Relaxed structures from a DFT study of the reaction HI* + Cl* → HCl* + I* on Mo(110) precovered with 8.9 Cl per nm²

They can include metastable forms and reference structures, such as a clean host or a free molecule. Learned potentials proposed many of the starting structures, and made any amorphous part.

A slab (Cl10Mo64), relaxed in rev-vdW-DF2 with the first 32 atoms held:
74
Lattice="10.9074 0 0 -3.6358 10.2836 0 0 0 25" pbc="T T F"
Mo 0 0 6
Mo 2.727 0 6
Mo 5.454 0 6
Mo 8.181 0 6
Mo -0.909 2.571 6
Mo 1.818 2.571 6
Mo 4.545 2.571 6
Mo 7.272 2.571 6
Mo -1.818 5.142 6
Mo 0.909 5.142 6
Mo 3.636 5.142 6
Mo 6.363 5.142 6
Mo -2.727 7.713 6
Mo 0 7.713 6
Mo 2.727 7.713 6
Mo 5.454 7.713 6
Mo 0.909 1.285 8.226
Mo 3.636 1.285 8.226
Mo 6.363 1.285 8.226
Mo 9.089 1.285 8.226
Mo 0 3.856 8.226
Mo 2.727 3.856 8.226
Mo 5.454 3.856 8.226
Mo 8.181 3.856 8.226
Mo -0.909 6.427 8.226
Mo 1.818 6.427 8.226
Mo 4.545 6.427 8.226
Mo 7.272 6.427 8.226
Mo -1.818 8.998 8.226
Mo 0.909 8.998 8.226
Mo 3.636 8.998 8.226
Mo 6.363 8.998 8.226
Mo 5.453 0.017 10.422
Mo 8.178 0.001 10.4
Mo 4.558 2.562 10.414
Mo 7.255 2.566 10.422
Mo 9.993 2.576 10.43
Mo 9.075 5.142 10.423
Mo 0.897 5.15 10.432
Mo -0.005 7.727 10.423
Mo 2.721 7.716 10.43
Mo 2.719 0 10.49
Mo 1.817 2.566 10.498
Mo 3.642 5.144 10.498
Mo 6.361 5.149 10.491
Mo -2.724 7.711 10.527
Mo 5.476 7.698 10.553
Mo -3.614 10.268 10.553
Mo 6.388 1.268 12.536
Mo 8.213 3.865 12.504
Mo 0.911 8.966 12.503
Mo 0.896 1.323 12.633
Mo 9.004 1.311 12.639
Mo 2.807 3.801 12.589
Mo -0.92 6.438 12.595
Mo 1.779 6.365 12.645
Mo 4.507 6.427 12.633
Mo 3.584 9.069 12.64
Mo 3.638 1.342 12.703
Mo 5.401 3.835 12.703
Mo 0.046 3.92 12.651
Mo 6.321 9.028 12.653
Mo 7.304 6.379 12.869
Mo -1.761 8.989 12.873
Cl -0.499 2.261 14.516
Cl 3.157 7.429 14.517
Cl 2.213 0.609 14.625
Cl 5.351 2.002 14.614
Cl 1.648 4.619 14.604
Cl 8.804 5.194 14.574
Cl 5.621 5.424 14.624
Cl -0.145 7.967 14.574
Cl 4.906 10.029 14.585
Cl 7.506 8.19 14.663
